Relaxed point defects in AgGaZnS3 (C2221)

Each is one defect in a periodic cell, named by the atoms that it adds and removes. Nearby atoms may have rearranged, and its site needn't be the most stable one. Unless it was free, the lattice is the bulk crystal's, which may come from another functional.

S in place of one Ga atom (Ag8Ga7S25Zn8, charge +2, atomic moments summing to 0.7 μB), loosely relaxed in r2SCAN:
48
Lattice="2.8568 7.9392 5.5098 2.8568 -7.9392 5.5098 11.4273 0 0" pbc="T T T"
S 1.616 -0.012 0.045
Ga 2.886 -1.371 1.377
Ga 8.545 -1.364 1.376
Ag 5.706 1.33 1.37
Ag 11.426 1.398 1.37
S 1.483 -2.699 2.605
S 7.195 -2.708 2.645
S 9.82 -0.014 2.716
S 4.124 -0.059 2.783
S 1.538 2.669 2.875
S 7.213 2.712 2.86
Zn 2.723 -4.026 4.033
Zn 8.564 -3.927 4.112
Ag 11.486 -1.22 4.13
Ga 2.875 1.285 4.132
Ga 8.559 1.311 4.075
Zn 5.707 4.015 4.134
Ag 5.665 -1.412 4.227
Zn 11.544 3.934 4.208
S 9.885 2.728 5.316
S 7.06 -5.221 5.401
S 12.736 -5.241 5.414
S 4.188 2.701 5.359
S 7.313 0.027 5.498
S 12.926 0.115 5.539
S 10.161 7.89 5.484
S 9.89 -2.642 5.585
S 7.083 5.224 5.608
S 12.792 5.247 5.643
S 4.118 -2.864 5.692
Zn 11.268 -4.058 6.766
S 14.299 -1.692 6.88
Ga 8.561 -1.301 6.884
Ag 5.805 1.49 6.875
Ag 11.347 1.462 6.869
Zn 8.569 3.946 6.883
Zn 14.274 3.903 6.882
Zn 5.85 -4.067 7.011
S 13.005 -2.826 8.039
S 7.224 -2.636 8.184
S 9.819 0.027 8.263
S 15.686 0.221 8.29
S 7.262 2.728 8.447
S 12.938 2.698 8.406
Ag 11.469 -1.386 9.554
Ag 5.653 -1.197 9.655
Ga 8.579 1.312 9.693
Ga 14.267 1.323 9.668

Ag in place of one S atom (Ag9Ga8S23Zn8, charge +1), relaxed in r2SCAN:
48
Lattice="2.8568 7.9392 5.5098 2.8568 -7.9392 5.5098 11.4273 0 0" pbc="T T T"
Ag 0.742 0.797 0.767
Ga 8.611 -1.318 1.383
Ag 5.69 1.327 1.364
Ga 2.667 -1.29 1.55
S 7.265 -2.679 2.64
S 9.966 0.082 2.581
S 12.832 -2.742 2.741
S 4.072 -0.018 2.79
S 12.854 2.558 2.766
S 7.257 2.674 2.856
Ga 8.65 1.297 4.043
Ga 2.809 1.332 4.134
Zn 11.416 3.934 4.064
Zn 2.811 -3.919 4.202
Zn 8.583 -3.891 4.171
Ag 5.71 -1.386 4.153
Ag 11.29 -1.311 4.174
Zn 5.766 3.922 4.152
S 7.379 -0.006 5.445
S 4.157 2.712 5.354
S 9.903 2.694 5.363
S 12.952 -5.406 5.478
S 7.027 -5.139 5.468
S 12.975 0.017 5.52
S 10.194 7.911 5.499
S 4.173 -2.669 5.675
S 9.943 -2.743 5.711
S 12.73 5.13 5.667
S 6.951 5.258 5.703
Ag 5.794 1.422 6.798
Zn 11.539 -4.078 6.892
Ga 8.598 -1.303 6.855
Ga 14.246 -1.29 6.892
Ag 11.454 1.46 6.925
Zn 14.276 3.887 6.927
Zn 8.631 4 6.853
Zn 5.624 -3.963 6.978
S 12.934 -2.681 8.156
S 7.251 -2.641 8.21
S 15.541 0.092 8.187
S 9.735 0.105 8.314
S 7.189 2.848 8.342
S 12.961 2.711 8.496
Ag 5.394 -1.479 9.562
Ag 11.378 -1.366 9.661
Ga 14.339 1.333 9.701
Ga 8.464 1.604 9.697
Ag 8.004 -0.826 10.123

Ag in place of one S atom (Ag9Ga8S23Zn8, charge +3), loosely relaxed in r2SCAN:
48
Lattice="2.8568 7.9392 5.5098 2.8568 -7.9392 5.5098 11.4273 0 0" pbc="T T T"
S 1.725 0.109 0.104
Ag 11.217 1.14 1.065
Ag 5.761 1.429 1.312
Ga 2.865 -1.406 1.365
Ga 8.505 -1.21 1.468
S 1.52 -2.737 2.605
S 7.204 -2.663 2.639
S 4.218 -0.051 2.668
S 9.85 0.043 2.803
S 7.228 2.689 2.858
Ag 2.391 4.022 3.701
Zn 2.825 -3.993 4.103
Zn 8.621 -3.878 4.053
Ag 11.409 -1.454 4.095
Ga 8.542 1.358 4.136
Zn 5.81 4.021 4.055
Ag 5.629 -1.469 4.242
Ga 3.285 0.792 4.451
Zn 10.926 4.344 4.526
S 4.087 2.715 5.243
S 7.165 -5.255 5.27
S 12.697 -5.194 5.346
S 13.055 -0.164 5.538
S 7.279 0.007 5.474
S 9.855 2.638 5.502
S 9.885 -2.69 5.641
S 7.05 5.186 5.63
S 4.122 -2.838 5.725
S 12.708 5.252 5.689
Zn 6.1 -3.647 6.387
Ga 8.621 -1.231 6.833
Ag 11.492 1.313 6.847
Zn 11.351 -4.033 6.853
Ag 5.708 1.352 6.883
Ga 14.298 -1.412 7.02
Zn 8.533 3.929 6.955
Zn 14.245 3.913 6.981
S 12.917 -2.805 8.132
S 7.242 -2.638 8.119
S 9.856 -0.007 8.263
S 15.535 0.014 8.267
S 7.198 2.69 8.401
S 12.916 2.677 8.366
Ag 11.414 -1.429 9.632
Ga 14.244 1.336 9.638
Ga 8.595 1.352 9.587
Ag 5.752 -1.089 9.771
S 13.011 -0.024 10.986

Ag in place of one S atom (Ag9Ga8S23Zn8, charge -1), relaxed in r2SCAN:
48
Lattice="2.8568 7.9392 5.5098 2.8568 -7.9392 5.5098 11.4273 0 0" pbc="T T T"
Ag 0.885 0.933 0.865
Ga 8.629 -1.294 1.399
Ag 5.643 1.335 1.369
Ga 2.406 -1.258 1.553
S 7.309 -2.668 2.634
S 9.942 0.117 2.618
S 4.068 -0.068 2.796
S 1.519 2.595 2.787
S 12.853 -2.891 2.879
S 7.23 2.677 2.874
Ag 5.723 -1.395 4.136
Ag 11.352 -1.288 4.102
Ga 2.904 1.325 4.13
Ga 8.626 1.307 4.073
Zn 11.446 3.911 4.059
Zn 2.877 -4.045 4.217
Zn 8.607 -3.89 4.187
Zn 5.832 4.021 4.224
S 9.938 2.69 5.343
S 7.069 -5.124 5.401
S 4.205 2.735 5.368
S 12.907 -5.438 5.519
S 7.386 -0.022 5.473
S 13.001 0.049 5.508
S 10.184 7.894 5.503
S 4.197 -2.7 5.681
S 9.988 -2.704 5.696
S 12.735 5.104 5.707
S 7.003 5.363 5.683
Zn 8.643 4.117 6.743
Ga 14.251 -1.299 6.848
Zn 11.503 -4.09 6.878
Zn 5.739 -3.975 6.926
Ga 8.684 -1.258 6.896
Ag 5.852 1.455 6.858
Ag 11.383 1.374 6.974
Zn 14.321 3.869 6.974
S 12.969 -2.711 8.128
S 7.294 -2.636 8.192
S 15.523 0.104 8.162
S 7.275 2.98 8.225
S 9.733 0.092 8.352
S 12.945 2.679 8.479
Ag 5.195 -1.728 9.332
Ag 11.405 -1.38 9.564
Ga 14.318 1.332 9.715
Ga 8.186 1.608 9.813
Ag 7.616 -0.84 10.144

Ag in place of one S atom (Ag9Ga8S23Zn8, charge -3), loosely relaxed in r2SCAN:
48
Lattice="2.8568 7.9392 5.5098 2.8568 -7.9392 5.5098 11.4273 0 0" pbc="T T T"
S 7.332 -0.003 0.049
Ga 2.352 -1.39 1.081
Ga 8.567 -1.379 1.346
Ag 5.593 1.302 1.416
Ag 11.07 1.78 1.837
S 1.537 -2.979 2.645
S 7.265 -2.728 2.612
S 3.894 -0.109 2.567
S 9.78 -0.078 2.789
S 7.221 2.659 2.848
S 1.626 2.831 2.777
Ag 11.501 -1.534 3.966
Ag 5.603 -1.357 3.966
Ga 2.788 1.267 3.981
Zn 11.374 4.028 3.995
Zn 3.029 -4.029 4.072
Zn 8.752 -3.928 4.079
Zn 5.759 3.966 4.13
Ga 8.503 1.294 4.158
Ag 3.294 5.78 4.695
S 7.239 -5.166 5.261
S 12.865 0.072 5.278
S 4.221 2.559 5.293
S 9.898 2.689 5.29
Ag 3.798 -7.608 5.387
S 12.738 -4.997 5.523
S 4.249 -2.777 5.54
S 7.228 -0.037 5.495
S 7.003 5.328 5.52
S 9.951 -2.628 5.662
S 12.648 4.957 5.761
Zn 5.825 -3.969 6.661
Zn 8.573 4.07 6.703
Ga 14.687 -0.837 6.845
Ga 8.595 -1.251 6.892
Ag 11.446 1.362 6.872
Zn 14.35 3.696 6.924
Ag 5.51 1.198 7.044
Zn 11.448 -3.794 7.055
S 7.287 -2.737 8.071
S 13.061 -2.538 8.106
S 7.295 2.813 8.088
S 9.767 0.097 8.247
S 13.072 2.504 8.47
S 4.764 0.049 9.183
Ag 11.427 -1.33 9.519
Ga 8.416 1.513 9.699
Ga 14.507 1.319 9.882

Ag in place of one S atom (Ag9Ga8S23Zn8, charge +2, atomic moments summing to 0.6 μB), loosely relaxed in r2SCAN:
48
Lattice="2.8568 7.9392 5.5098 2.8568 -7.9392 5.5098 11.4273 0 0" pbc="T T T"
S 1.665 0.029 0.03
Ag 11.222 1.116 1.075
Ga 2.883 -1.359 1.381
Ga 8.537 -1.242 1.433
Ag 5.736 1.355 1.399
S 1.52 -2.698 2.619
S 7.232 -2.679 2.625
S 4.144 -0.033 2.749
S 9.857 0.017 2.804
S 7.235 2.703 2.884
Ag 2.303 3.697 3.641
Zn 2.837 -3.943 4.107
Zn 8.616 -3.9 4.077
Ga 2.873 1.218 4.136
Ga 8.551 1.343 4.14
Ag 5.691 -1.415 4.168
Ag 11.425 -1.427 4.163
Zn 5.785 3.991 4.154
Zn 11.058 4.246 4.378
S 7.157 -5.281 5.304
S 12.729 -5.18 5.364
S 4.208 2.695 5.379
S 7.292 0.01 5.504
S 13.032 -0.049 5.521
S 9.88 2.656 5.461
S 7.081 5.226 5.65
S 4.168 -2.753 5.668
S 9.878 -2.705 5.654
S 12.735 5.225 5.672
Zn 5.999 -3.78 6.516
Zn 11.373 -4.01 6.879
Ga 8.593 -1.271 6.86
Ga 14.316 -1.315 6.925
Ag 11.464 1.329 6.907
Ag 5.74 1.365 6.942
Zn 8.559 3.943 6.932
Zn 14.31 3.91 6.946
S 7.247 -2.698 8.14
S 12.933 -2.722 8.098
S 9.835 -0.014 8.27
S 15.546 0.021 8.286
S 7.236 2.721 8.422
S 12.946 2.704 8.376
Ag 11.436 -1.399 9.631
Ga 8.586 1.333 9.613
Ga 14.267 1.356 9.648
Ag 5.72 -1.336 9.692
S 13.028 0.001 11.006

Ag in place of one Zn atom (Ag9Ga8S24Zn7, charge -1), relaxed in r2SCAN:
48
Lattice="2.8568 7.9392 5.5098 2.8568 -7.9392 5.5098 11.4273 0 0" pbc="T T T"
S 7.269 0.01 0.029
Ga 8.536 -1.35 1.343
Ga 2.898 -1.352 1.406
Ag 11.431 1.38 1.367
Ag 5.718 1.456 1.369
S 7.225 -2.732 2.625
S 1.628 -2.647 2.717
S 4.163 0.013 2.714
S 9.813 -0.027 2.729
S 7.299 2.723 2.842
S 1.507 2.693 2.907
Ag 5.713 -1.382 4.12
Ag 11.426 -1.362 4.132
Ga 2.918 1.329 4.105
Ga 8.582 1.311 4.102
Zn 5.755 3.978 4.081
Zn 11.393 4.035 4.107
Zn 8.532 -3.962 4.174
Zn 2.905 -3.901 4.151
S 12.781 -5.24 5.348
S 4.329 2.626 5.258
S 6.988 -5.217 5.413
S 9.897 2.699 5.352
S 7.331 -0.004 5.499
S 13.06 0.031 5.491
S 4.473 7.905 5.53
S 9.899 -2.706 5.636
S 7.062 5.202 5.635
S 12.663 5.286 5.551
S 4.219 -2.685 5.684
Zn 11.461 -4 6.825
Zn 5.684 -4.002 6.944
Ga 8.572 -1.331 6.883
Ga 14.288 -1.289 6.883
Ag 5.727 1.381 6.908
Ag 11.416 1.375 6.855
Zn 8.572 3.913 6.887
Ag 14.293 3.895 6.891
S 7.243 -2.704 8.133
S 12.932 -2.687 8.084
S 9.813 -0.007 8.271
S 15.513 0.033 8.274
S 7.247 2.693 8.419
S 12.811 2.623 8.508
Ag 5.709 -1.366 9.635
Ag 11.432 -1.392 9.642
Ga 8.561 1.306 9.67
Ga 14.228 1.332 9.662

Ag in place of one Ga atom (Ag9Ga7S24Zn8, charge -2), loosely relaxed in r2SCAN:
48
Lattice="2.8568 7.9392 5.5098 2.8568 -7.9392 5.5098 11.4273 0 0" pbc="T T T"
S 1.624 0.003 0.021
Ga 8.576 -1.334 1.332
Ga 2.848 -1.333 1.419
Ag 5.708 1.311 1.368
Ag 11.428 1.422 1.37
S 1.525 -2.748 2.627
S 7.266 -2.727 2.585
S 9.798 0.006 2.726
S 4.083 0.009 2.77
S 1.533 2.798 2.813
S 7.164 2.647 2.921
Zn 8.599 -3.938 4.118
Ag 5.735 -1.407 4.085
Ag 11.412 -1.386 4.093
Ga 8.547 1.307 4.148
Ga 2.741 1.36 4.091
Zn 5.685 3.994 4.142
Zn 11.365 3.973 4.102
Zn 2.927 -3.95 4.158
S 7.112 -5.283 5.337
S 4.154 2.707 5.339
S 12.757 -5.139 5.438
S 12.874 0.149 5.368
S 9.873 2.66 5.409
S 4.294 -2.787 5.524
S 7.309 -0.034 5.509
S 12.757 5.189 5.635
S 9.909 -2.723 5.655
S 7.012 5.21 5.677
Zn 5.73 -3.99 6.767
Ag 5.69 1.407 6.837
Ga 8.572 -1.351 6.887
Ag 14.251 -1.274 6.882
Ag 11.451 1.416 6.949
Zn 8.568 3.917 6.886
Zn 14.283 3.911 6.885
Zn 11.408 -4.005 6.998
S 7.234 -2.723 8.12
S 12.835 -2.807 8.259
S 9.832 -0.035 8.267
S 15.669 0.135 8.391
S 7.264 2.663 8.366
S 12.987 2.713 8.436
Ga 8.59 1.307 9.624
Ag 5.718 -1.384 9.664
Ag 11.406 -1.41 9.69
Ga 14.399 1.36 9.68
S 13.055 0.01 11.002

Ag in place of one Ga atom (Ag9Ga7S24Zn8, charge -1, atomic moments summing to 0.8 μB), loosely relaxed in r2SCAN:
48
Lattice="2.8568 7.9392 5.5098 2.8568 -7.9392 5.5098 11.4273 0 0" pbc="T T T"
S 1.62 -0.006 0.014
Ga 2.853 -1.337 1.403
Ga 8.571 -1.336 1.35
Ag 5.709 1.344 1.369
Ag 11.427 1.396 1.371
S 1.522 -2.742 2.615
S 7.244 -2.728 2.601
S 9.803 -0.003 2.737
S 4.095 0.01 2.756
S 1.523 2.795 2.809
S 7.19 2.672 2.909
Zn 2.884 -3.978 4.119
Zn 8.593 -3.933 4.131
Ag 5.71 -1.408 4.083
Ag 11.437 -1.377 4.099
Ga 8.544 1.3 4.139
Ga 2.789 1.396 4.063
Zn 5.69 4.003 4.132
Zn 11.403 3.957 4.146
S 12.943 0.146 5.348
S 4.175 2.712 5.346
S 7.084 -5.259 5.354
S 12.759 -5.147 5.446
S 9.885 2.647 5.404
S 10.186 -7.928 5.506
S 4.234 -2.788 5.514
S 7.294 -0.03 5.511
S 12.76 5.199 5.648
S 9.917 -2.71 5.653
S 7.036 5.209 5.664
Zn 5.712 -3.973 6.788
Ga 8.571 -1.344 6.887
Ag 14.254 -1.307 6.877
Ag 5.67 1.373 6.869
Ag 11.47 1.376 6.909
Zn 8.569 3.902 6.887
Zn 14.282 3.91 6.885
Zn 11.422 -3.986 6.984
S 7.225 -2.71 8.121
S 12.896 -2.807 8.265
S 9.845 -0.032 8.265
S 15.608 0.131 8.407
S 7.254 2.65 8.371
S 12.964 2.713 8.426
Ga 8.592 1.301 9.635
Ag 5.7 -1.374 9.659
Ag 11.432 -1.413 9.688
Ga 14.355 1.387 9.701

Zn in place of one S atom (Ag8Ga8S23Zn9, charge +2), relaxed in r2SCAN:
48
Lattice="2.8568 7.9392 5.5098 2.8568 -7.9392 5.5098 11.4273 0 0" pbc="T T T"
S 7.332 -0.005 0.005
Ga 8.581 -1.329 1.367
Ag 5.714 1.354 1.378
Ag 11.304 1.482 1.477
Ga 2.952 -1.54 1.555
S 7.256 -2.711 2.61
S 1.462 -2.777 2.667
S 4.106 -0.034 2.74
S 9.856 -0.052 2.771
S 1.55 2.66 2.831
S 7.244 2.695 2.873
Zn 8.598 -3.905 4.137
Ag 5.764 -1.388 4.137
Ga 2.841 1.281 4.142
Ga 8.588 1.33 4.116
Zn 5.713 3.962 4.108
Zn 11.461 3.989 4.103
Zn 2.881 -3.924 4.188
Ag 11.427 -1.425 4.194
S 4.174 2.694 5.334
S 9.946 2.697 5.35
S 7.058 -5.214 5.4
S 12.78 -5.243 5.366
S 7.323 0.029 5.503
S 13.019 -0.014 5.526
S 4.218 -2.683 5.646
S 7.045 5.232 5.595
S 9.897 -2.716 5.683
S 12.793 5.213 5.657
Ag 5.727 1.446 6.847
Zn 8.644 3.981 6.802
Zn 5.732 -3.957 6.895
Zn 11.439 -3.996 6.909
Ga 8.569 -1.29 6.871
Ga 14.297 -1.322 6.893
Ag 11.433 1.385 6.895
Zn 14.274 3.85 6.88
S 12.975 -2.711 8.136
S 7.251 -2.652 8.168
S 15.56 0.056 8.237
S 9.817 0.016 8.299
S 7.223 2.803 8.324
S 12.935 2.698 8.419
Ag 5.561 -1.504 9.525
Ga 8.667 1.543 9.466
Ag 11.463 -1.365 9.624
Ga 14.272 1.318 9.645
Zn 7.129 -0.01 11.002

Zn in place of one S atom (Ag8Ga8S23Zn9, charge -2), loosely relaxed in r2SCAN:
48
Lattice="2.8568 7.9392 5.5098 2.8568 -7.9392 5.5098 11.4273 0 0" pbc="T T T"
Ag 11.126 1.036 1.113
Ga 8.579 -1.381 1.313
Ag 5.642 1.351 1.338
Ga 2.844 -1.342 1.405
S 7.259 -2.725 2.591
S 1.599 -2.877 2.706
S 1.543 2.518 2.692
S 9.706 -0.075 2.828
S 4.273 -0.098 2.871
S 7.177 2.707 2.873
Ag 11.453 -1.458 3.996
Zn 11.484 3.839 3.958
Ga 2.935 1.274 4.053
Zn 5.719 4.073 4.15
Zn 2.949 -4.053 4.163
Zn 8.647 -3.84 4.15
Ga 8.465 1.302 4.153
Ag 5.834 -1.495 4.25
S 4.172 2.721 5.333
S 9.928 2.658 5.256
S 12.664 -5.153 5.4
S 7.158 -5.067 5.381
S 13.046 -0.04 5.399
Zn 4.489 -7.915 5.523
S 7.269 0.031 5.621
S 12.682 5.03 5.619
S 7.127 5.185 5.627
S 4.216 -2.766 5.698
S 9.915 -2.608 5.696
Ag 11.55 1.451 6.733
Ga 14.273 -1.334 6.826
Zn 8.653 3.933 6.782
Zn 11.373 -3.951 6.923
Zn 14.331 3.925 6.919
Zn 5.835 -3.948 6.968
Ga 8.593 -1.251 6.994
Ag 5.712 1.525 6.973
S 12.976 -2.716 8.122
S 15.477 0.046 8.183
S 9.976 0.107 8.151
S 7.181 -2.51 8.314
S 7.362 2.815 8.321
S 12.936 2.719 8.4
Ag 11.38 -1.388 9.588
Ga 14.273 1.346 9.647
Ga 8.615 1.356 9.672
Ag 5.281 -0.929 10.143
S 13.027 -0.022 10.995

Zn in place of one S atom (Ag8Ga8S23Zn9, charge -4), loosely relaxed in r2SCAN:
48
Lattice="2.8568 7.9392 5.5098 2.8568 -7.9392 5.5098 11.4273 0 0" pbc="T T T"
Ga 8.807 -1.106 1.102
Ag 11.075 0.995 1.228
Ga 2.801 -1.259 1.281
Ag 5.46 1.536 1.467
S 7.392 -2.578 2.532
S 1.613 2.322 2.506
S 1.601 -2.863 2.622
S 4.268 -0.175 2.843
S 7.24 2.678 2.902
S 9.743 0.06 3.131
Zn 11.54 3.606 3.809
Zn 8.643 -3.813 4.025
Ag 11.517 -1.465 3.999
Ga 2.985 1.238 4.032
Zn 2.924 -4.003 4.135
Zn 5.774 4.031 4.115
Ag 5.906 -1.506 4.201
Ga 8.499 1.37 4.359
Ag 13.595 6.841 4.975
S 7.113 -5.061 5.247
S 4.416 2.51 5.29
S 12.919 4.475 5.326
S 12.694 -5.19 5.362
S 13.082 -0.016 5.445
S 9.902 2.81 5.358
S 9.867 -7.677 5.451
S 7.119 5.228 5.585
S 4.228 -2.742 5.684
S 9.945 -2.69 5.666
S 7.228 0.009 5.707
Ag 11.513 1.478 6.744
Zn 14.505 3.782 6.763
Zn 5.844 -4.013 6.899
Zn 11.41 -4.015 6.911
Ga 8.608 -1.336 6.945
Ga 14.303 -1.331 6.868
Zn 8.699 4.146 6.866
Ag 5.72 1.404 7.207
S 13.016 -2.787 8.11
S 9.953 0.05 8.117
S 7.224 -2.631 8.237
S 15.459 -0.04 8.346
S 12.999 2.773 8.316
S 7.371 2.899 8.301
Ag 11.478 -1.395 9.554
Ga 8.565 1.336 9.614
Ga 14.139 1.367 9.655
Zn 7.17 -0.029 10.84

Zn in place of one S atom (Ag8Ga8S23Zn9, charge -1, atomic moments summing to 0.6 μB), relaxed in r2SCAN:
48
Lattice="2.8568 7.9392 5.5098 2.8568 -7.9392 5.5098 11.4273 0 0" pbc="T T T"
Ga 2.659 -1.336 1.421
Ga 8.587 -1.345 1.35
Ag 5.634 1.363 1.361
Ag 11.313 1.411 1.502
S 7.275 -2.708 2.601
S 1.541 -2.881 2.749
S 4.153 -0.086 2.8
S 9.795 -0.062 2.81
S 1.592 2.648 2.812
S 7.218 2.681 2.875
Ag 11.468 -1.44 4.095
Ga 2.945 1.283 4.111
Ga 8.538 1.314 4.148
Zn 11.473 3.947 4.061
Zn 2.949 -4.027 4.16
Zn 8.598 -3.907 4.158
Ag 5.765 -1.433 4.169
Zn 5.777 4.035 4.169
S 7.085 -5.176 5.338
S 9.927 2.711 5.308
S 12.762 -5.254 5.409
S 4.199 2.729 5.355
S 13.046 -0.003 5.467
S 10.175 7.92 5.509
S 7.308 0 5.55
S 7.047 5.288 5.632
S 4.219 -2.743 5.684
S 9.927 -2.689 5.68
S 12.76 5.149 5.655
Ag 11.474 1.426 6.818
Zn 8.615 4.037 6.769
Zn 5.833 -3.98 6.883
Zn 11.426 -4.005 6.906
Ga 8.628 -1.275 6.926
Ga 14.283 -1.33 6.85
Ag 5.751 1.471 6.922
Zn 14.319 3.896 6.937
S 12.97 -2.708 8.128
S 7.263 -2.627 8.207
S 9.876 0.085 8.205
S 15.508 0.055 8.203
S 7.32 2.861 8.267
S 12.94 2.695 8.422
Ag 5.546 -1.427 9.573
Ag 11.389 -1.364 9.584
Ga 8.44 1.361 9.618
Ga 14.277 1.322 9.665
Zn 7.115 0.004 10.985

Zn in place of one S atom (Ag8Ga8S23Zn9, charge -3, atomic moments summing to 0.7 μB), loosely relaxed in r2SCAN:
48
Lattice="2.8568 7.9392 5.5098 2.8568 -7.9392 5.5098 11.4273 0 0" pbc="T T T"
Ga 8.856 -1.217 1.209
Ga 2.778 -1.332 1.275
Ag 11.107 1.032 1.26
Ag 5.562 1.423 1.376
S 7.399 -2.603 2.524
S 1.572 -2.883 2.623
S 1.597 2.403 2.574
S 4.241 -0.171 2.792
S 7.212 2.682 2.878
S 9.725 0.023 3.07
Zn 11.5 3.677 3.84
Zn 8.658 -3.836 4.046
Ag 11.507 -1.469 4.008
Ga 2.974 1.221 4.017
Zn 2.932 -3.999 4.125
Zn 5.744 4.043 4.096
Ag 5.891 -1.474 4.156
Ga 8.457 1.354 4.304
Ag 13.662 6.881 4.979
S 7.152 -5.091 5.271
S 4.3 2.594 5.286
S 9.904 2.748 5.33
S 12.712 -5.18 5.374
S 13.087 -0.033 5.431
S 10.088 -7.862 5.509
S 12.724 4.65 5.488
S 7.117 5.213 5.564
S 4.247 -2.746 5.66
S 9.928 -2.67 5.673
S 7.216 0.014 5.684
Ag 11.511 1.433 6.736
Zn 14.396 3.801 6.808
Zn 8.714 4.115 6.811
Zn 5.857 -3.995 6.885
Zn 11.408 -3.996 6.903
Ga 14.325 -1.337 6.851
Ga 8.586 -1.316 6.957
Ag 5.704 1.474 7.124
S 13.006 -2.755 8.102
S 9.938 0.063 8.138
S 7.188 -2.593 8.255
S 15.528 -0.051 8.307
S 7.38 2.912 8.274
S 12.986 2.689 8.366
Ag 11.461 -1.362 9.571
Ga 8.56 1.381 9.594
Ga 14.243 1.322 9.664
Zn 7.227 0.048 10.909

Zn in place of one Ag atom (Ag7Ga8S24Zn9, charge +1), relaxed in r2SCAN:
48
Lattice="2.8568 7.9392 5.5098 2.8568 -7.9392 5.5098 11.4273 0 0" pbc="T T T"
S 7.339 -0.011 0.015
S 1.494 0.071 0.081
Ga 8.617 -1.346 1.342
Ga 2.817 -1.346 1.411
Ag 5.715 1.389 1.373
Zn 11.429 1.361 1.377
S 1.495 -2.742 2.644
S 7.281 -2.689 2.621
S 4.091 -0.008 2.74
S 9.934 0.073 2.672
S 12.841 2.622 2.799
S 7.25 2.703 2.887
Zn 2.881 -3.93 4.131
Zn 8.582 -3.942 4.146
Ag 5.719 -1.371 4.113
Ag 11.416 -1.372 4.136
Ga 2.815 1.281 4.118
Ga 8.616 1.365 4.133
Zn 5.708 3.998 4.118
Zn 11.411 4.011 4.126
S 4.148 2.697 5.315
S 7.036 -5.236 5.375
S 9.93 2.723 5.404
S 12.876 -5.317 5.46
S 7.375 -0.014 5.458
S 12.996 0.007 5.536
S 4.197 -2.696 5.634
S 7.01 5.249 5.642
S 12.793 5.194 5.621
S 9.929 -2.722 5.651
Ag 5.733 1.389 6.796
Zn 5.702 -4.002 6.866
Zn 11.443 -4.005 6.906
Ga 8.576 -1.344 6.886
Ga 14.29 -1.318 6.883
Zn 14.286 3.884 6.888
Zn 8.573 3.977 6.888
Ag 11.414 1.387 6.971
S 7.219 -2.722 8.121
S 12.952 -2.696 8.132
S 15.578 0.008 8.237
S 9.774 -0.015 8.315
S 7.218 2.717 8.369
S 12.995 2.694 8.458
Ag 5.728 -1.38 9.63
Ga 8.53 1.36 9.642
Ag 11.431 -1.375 9.652
Ga 14.327 1.279 9.657

Zn in place of one Ga atom (Ag8Ga7S24Zn9, charge -1), relaxed in r2SCAN:
48
Lattice="2.8568 7.9392 5.5098 2.8568 -7.9392 5.5098 11.4273 0 0" pbc="T T T"
S 1.612 -0.006 0.004
Ga 2.85 -1.335 1.399
Ga 8.57 -1.336 1.353
Ag 5.709 1.373 1.373
Ag 11.427 1.401 1.372
S 1.517 -2.729 2.625
S 7.242 -2.713 2.611
S 9.808 -0.003 2.744
S 4.102 0.002 2.756
S 1.531 2.724 2.872
S 7.218 2.692 2.898
Zn 8.577 -3.936 4.131
Ag 5.703 -1.408 4.134
Ag 11.434 -1.36 4.132
Ga 2.817 1.322 4.138
Ga 8.561 1.32 4.142
Zn 5.704 4.003 4.13
Zn 11.401 4.005 4.094
Zn 2.883 -3.93 4.16
S 7.059 -5.248 5.359
S 12.752 -5.214 5.386
S 4.185 2.71 5.361
S 9.898 2.698 5.38
S 7.311 -0.013 5.51
S 13.016 0.027 5.483
S 4.205 -2.733 5.623
S 9.908 -2.717 5.649
S 12.759 5.208 5.638
S 7.037 5.225 5.653
Zn 5.694 -3.994 6.838
Zn 11.443 -3.997 6.93
Ga 8.569 -1.341 6.887
Zn 14.281 -1.326 6.885
Ag 5.688 1.378 6.891
Ag 11.45 1.385 6.882
Zn 8.569 3.926 6.886
Zn 14.281 3.918 6.887
S 7.228 -2.718 8.122
S 12.929 -2.733 8.148
S 9.829 -0.011 8.26
S 15.547 0.023 8.29
S 7.238 2.697 8.388
S 12.953 2.708 8.414
Ag 5.699 -1.369 9.636
Ag 11.435 -1.406 9.639
Ga 8.573 1.319 9.628
Ga 14.323 1.32 9.636
S 13.033 0.004 11.015

Ga in place of one S atom (Ag8Ga9S23Zn8, charge +3), relaxed in r2SCAN:
48
Lattice="2.8568 7.9392 5.5098 2.8568 -7.9392 5.5098 11.4273 0 0" pbc="T T T"
S 1.71 0.031 0.069
Ag 11.236 1.105 1.092
Ag 5.792 1.361 1.346
Ga 2.889 -1.41 1.393
Ga 8.582 -1.287 1.469
S 1.503 -2.73 2.597
S 7.234 -2.707 2.649
S 4.231 -0.077 2.724
S 9.86 0.019 2.83
S 7.234 2.689 2.89
Zn 2.807 -4.002 4.035
Zn 8.647 -3.917 4.075
Ag 11.451 -1.443 4.139
Zn 5.752 4.017 4.07
Ag 5.724 -1.466 4.245
Ga 8.542 1.333 4.162
Ga 3.285 0.92 4.443
Zn 10.97 4.377 4.624
S 7.176 -5.283 5.309
S 4.111 2.787 5.267
S 12.715 -5.201 5.365
S 13.069 -0.086 5.541
S 7.307 0.002 5.544
S 9.868 2.636 5.503
S 10.204 7.887 5.501
S 9.892 -2.678 5.646
S 7.061 5.17 5.648
S 4.128 -2.839 5.735
S 12.762 5.272 5.68
Zn 6.206 -3.598 6.413
Ag 5.644 1.44 6.776
Zn 11.299 -4.037 6.851
Ga 8.621 -1.269 6.918
Ag 11.482 1.331 6.914
Zn 14.24 3.902 6.908
Ga 14.31 -1.312 7.004
Zn 8.532 3.91 6.972
Ga 14.985 -4.666 7.642
S 12.988 -2.83 8.113
S 7.23 -2.616 8.165
S 9.908 -0.034 8.31
S 15.602 0.016 8.277
S 7.208 2.647 8.415
S 12.969 2.679 8.389
Ga 8.615 1.318 9.613
Ga 14.27 1.296 9.633
Ag 11.47 -1.467 9.698
Ag 5.743 -1.275 9.765
